Relaxed crystal structures

Sr4Zn3Si5 (P63/mmc), relaxed in r2SCAN:
{"group": "P6_3/mmc", "cell": {"a": 8.366, "c": 9.309}, "sites": [["Sr", "2a", 0, 0, 0], ["Sr", "6g", 0.5, 0, 0], ["Si", "2c", "1/3", "2/3", 0.25], ["Si", "2d", "2/3", "1/3", 0.25], ["Si", "6h", 0.166, 0.332, 0.25], ["Zn", "6h", 0.8308, 0.6616, 0.25]]}

Sr4Cd3Si5 (P63/mmc), relaxed in r2SCAN:
{"group": "P6_3/mmc", "cell": {"a": 8.775, "c": 9.259}, "sites": [["Sr", "2a", 0, 0, 0], ["Sr", "6g", 0.5, 0, 0], ["Si", "2c", "1/3", "2/3", 0.25], ["Si", "2d", "2/3", "1/3", 0.25], ["Si", "6h", 0.1736, 0.3472, 0.25], ["Cd", "6h", 0.8325, 0.665, 0.25]]}

BaSrAuSi3 (Cmme), relaxed in r2SCAN:
{"group": "Cmme", "cell": {"a": 8.435, "b": 14.584, "c": 9.71}, "sites": [["Ba", "4a", 0.25, 0, 0], ["Ba", "4g", 0, 0.25, 0.004], ["Sr", "4b", 0.25, 0, 0.5], ["Sr", "4g", 0, 0.25, 0.4988], ["Au", "8m", 0, 0.5837, 0.2638], ["Si", "8m", 0, 0.4128, 0.2583], ["Si", "16o", 0.2453, 0.3314, 0.2602]]}
